Relaxed point defects in K2Mo9Se9 (P63/m)

Each is one defect in a periodic cell, named by the atoms that it adds and removes. Nearby atoms may have rearranged, and its site needn't be the most stable one. Unless it was free, the lattice is the bulk crystal's, which may come from another functional.

One Se vacancy (K8Mo36Se35, net moment 0.9 μB), relaxed in r2SCAN:
79
Lattice="-9.1912 0 0 4.5956 -7.9599 0 0 0 26.9574" pbc="T T T"
K 0.008 -5.304 1.009
Mo 3.102 -7.706 1.124
Mo -3.623 -6.787 1.13
Se -5.644 -5.121 1.145
Se -1.922 -2.331 1.138
Mo 0.537 -1.422 1.124
Se -6.202 -0.501 1.145
Se 1.615 -7.441 3.374
Mo -5.124 -6.525 3.379
Se -2.66 -5.647 3.406
Se 1.049 -2.842 3.375
Mo -0.977 -1.177 3.377
Mo -7.68 -0.266 3.381
Mo 3.092 -7.72 5.615
Mo -3.648 -6.809 5.606
K 0.082 -5.298 5.64
Se -1.932 -2.35 5.616
Mo 0.526 -1.431 5.616
Se -5.605 -5.116 5.678
Se -6.204 -0.447 5.684
K -4.649 -2.592 7.784
Se 1.58 -7.491 7.858
Mo -5.141 -6.583 7.866
Se 1.019 -2.878 7.864
Mo -0.994 -1.203 7.864
Mo -7.738 -0.275 7.865
Se -5.584 -5.106 10.043
Mo 3.087 -7.706 10.111
Mo -3.633 -6.813 10.121
Se -1.952 -2.33 10.112
Mo 0.516 -1.439 10.113
Se -6.211 -0.48 10.055
Se 1.61 -7.448 12.348
Mo -5.131 -6.53 12.345
Se -2.671 -5.638 12.325
Mo -7.69 -0.258 12.348
Se 1.053 -2.839 12.35
Mo -0.975 -1.175 12.351
K -4.601 -2.64 12.468
K 0 -5.304 14.527
Mo 3.097 -7.702 14.602
Mo -3.628 -6.787 14.597
Se -5.648 -5.12 14.581
Se -1.931 -2.327 14.589
Mo 0.529 -1.422 14.603
Se -6.208 -0.502 14.583
Se 1.617 -7.434 16.84
Mo -5.119 -6.525 16.848
Se -2.654 -5.639 16.832
Se 1.036 -2.839 16.84
Mo -0.979 -1.166 16.85
Mo -7.69 -0.26 16.848
Mo 3.099 -7.702 19.091
Mo -3.625 -6.785 19.09
Se -5.646 -5.12 19.092
Se -1.928 -2.326 19.094
Mo 0.531 -1.421 19.091
Se -6.207 -0.503 19.09
K 0.002 -5.303 19.199
K -4.593 -2.649 21.25
Se 1.616 -7.45 21.344
Mo -5.122 -6.533 21.342
Se -2.663 -5.626 21.342
Se 1.056 -2.832 21.342
Mo -0.965 -1.167 21.342
Mo -7.691 -0.249 21.341
Mo 3.099 -7.694 23.594
Mo -3.614 -6.788 23.594
Se -5.629 -5.116 23.594
Se -1.937 -2.316 23.591
Mo 0.528 -1.428 23.593
Se -6.208 -0.519 23.592
Se 1.617 -7.454 25.845
Mo -5.122 -6.534 25.836
Se 1.059 -2.833 25.844
Mo -0.964 -1.17 25.834
Mo -7.688 -0.251 25.835
Se -2.664 -5.628 25.852
K -4.592 -2.65 25.925
